Relaxed structures: Fm-3m SrSe(100) on F-43m ZrCoBi(100)

2 cells of SrSe(100) on 2 of ZrCoBi(100), with [010] along [001]; the film is strained by −1.3% and −1.3% in the plane and +0.6% along its normal. The learned potential PET-MAD placed the film on the substrate, for up to three pairs of terminations. DFT then relaxed up to 6 Å on each side of the interface, with the rest of the substrate held and the rest of the film rigid, and the same atoms of each slab alone.

The interface (16 Bi, 16 Co, 12 Se, 12 Sr and 16 Zr atoms), relaxed in r2SCAN+rVV10:
72
Lattice="4.361 4.361 0 -4.361 4.361 0 0 0 56" pbc="T T F"
Co 0.001 6.55 7.234
Bi 0.001 0.213 8.222
Bi 0.002 4.162 8.224
Zr -1.974 6.549 8.574
Zr 1.978 6.55 8.573
Co -2.178 4.366 9.979
Co 2.185 4.367 9.979
Zr 0.001 4.372 11.44
Zr 0 8.719 11.438
Bi -2.176 2.185 11.544
Bi 2.175 2.185 11.544
Co 0 2.18 13.034
Co 0 6.542 13.034
Bi 0 0 14.576
Zr -2.18 2.18 14.576
Zr 2.18 2.18 14.576
Bi 0 4.361 14.576
Co -2.18 4.361 16.118
Co 2.18 4.361 16.118
Zr 0 0 17.66
Bi -2.18 2.18 17.66
Bi 2.18 2.18 17.66
Zr 0 4.361 17.66
Co 0 2.18 19.202
Co 0 6.542 19.202
Bi 0 0 20.744
Zr -2.18 2.18 20.744
Zr 2.18 2.18 20.744
Bi 0 4.361 20.744
Co -2.18 4.361 22.286
Co 2.18 4.361 22.286
Zr 0 0 23.827
Bi -2.18 2.18 23.827
Bi 2.18 2.18 23.827
Zr 0 4.361 23.827
Co 0 2.18 25.369
Co 0 6.542 25.369
Zr -2.169 2.18 26.901
Zr 2.169 2.18 26.901
Bi 0 4.369 26.915
Bi 0 8.714 26.916
Co -2.181 4.361 28.438
Co 2.18 4.361 28.438
Zr -0.001 0.066 30.024
Zr -0.001 4.294 30.024
Bi -2.094 6.541 29.968
Bi 2.092 6.541 29.968
Co -0.001 2.179 31.305
Se -0.001 0.177 32.973
Se -0.001 4.182 32.973
Sr -2.018 6.54 33.188
Sr 2.015 6.54 33.188
Sr -0.002 0.035 36.209
Sr -0.002 4.323 36.209
Se -2.15 6.54 36.254
Se 2.146 6.54 36.254
Sr 2.179 2.179 39.356
Se -0.002 4.36 39.356
Se 4.359 4.36 39.356
Sr 2.179 6.54 39.356
Se 2.179 2.179 42.502
Sr -0.002 4.36 42.502
Sr 4.359 4.36 42.502
Se 2.179 6.54 42.502
Se 0 0.003 45.622
Sr -2.179 2.183 45.648
Sr 2.182 2.183 45.648
Se 0 4.364 45.622
Sr 0 0.003 48.698
Sr 0 4.364 48.698
Se -2.181 2.184 48.781
Se 2.18 2.184 48.781

The strained slab of Fm-3m SrSe(100) alone (12 Se and 12 Sr atoms), relaxed in r2SCAN+rVV10:
24
Lattice="4.361 4.361 0 -4.361 4.361 0 0 0 28.8" pbc="T T F"
Se 0 0.003 6.548
Se 0 4.364 6.548
Sr -2.18 2.183 6.631
Sr 2.181 2.183 6.631
Se -2.182 2.182 9.707
Se 2.179 2.182 9.707
Sr -0.001 4.361 9.681
Sr 4.36 4.361 9.681
Sr 2.179 2.179 12.827
Se -0.001 4.359 12.827
Se 4.36 4.359 12.827
Sr 2.179 6.54 12.827
Se 2.179 2.179 15.972
Sr -0.001 4.359 15.972
Sr 4.36 4.359 15.972
Se 2.179 6.54 15.972
Se 0 0.002 19.093
Sr -2.178 2.183 19.119
Sr 2.183 2.183 19.119
Se 0 4.363 19.093
Sr 0.001 0.003 22.169
Sr 0.001 4.364 22.169
Se -2.18 2.184 22.252
Se 2.181 2.184 22.252
